Relaxed structures: Sc3CoIn2

Hydrostatic pressure was applied to Sc3CoIn2. The atoms and the lattice relaxed at each pressure.

Sc3CoIn2 (P4/mmm), at 5 GPa, spin-polarized, relaxed in PBEsol (VASP) (doubtful: differences from other cells or methods may come from unequal k-meshes, smearings or other settings):
{"group": "P4/mmm", "cell": {"a": 3.099, "c": 11.454}, "sites": [["Co", "1d", 0.5, 0.5, 0.5], ["In", "2h", 0.5, 0.5, 0.1824], ["Sc", "1a", 0, 0, 0], ["Sc", "2g", 0, 0, 0.3701]]}

Sc3CoIn2 (P4/mmm), at 10 GPa, spin-polarized, relaxed in PBEsol (VASP) (doubtful: differences from other cells or methods may come from unequal k-meshes, smearings or other settings):
{"group": "P4/mmm", "cell": {"a": 3.058, "c": 11.278}, "sites": [["Co", "1d", 0.5, 0.5, 0.5], ["In", "2h", 0.5, 0.5, 0.1822], ["Sc", "1a", 0, 0, 0], ["Sc", "2g", 0, 0, 0.3693]]}

Sc3CoIn2 (P4/mmm), at 15 GPa, spin-polarized, relaxed in PBEsol (VASP) (doubtful: differences from other cells or methods may come from unequal k-meshes, smearings or other settings):
{"group": "P4/mmm", "cell": {"a": 3.021, "c": 11.142}, "sites": [["Co", "1d", 0.5, 0.5, 0.5], ["In", "2h", 0.5, 0.5, 0.182], ["Sc", "1a", 0, 0, 0], ["Sc", "2g", 0, 0, 0.3687]]}
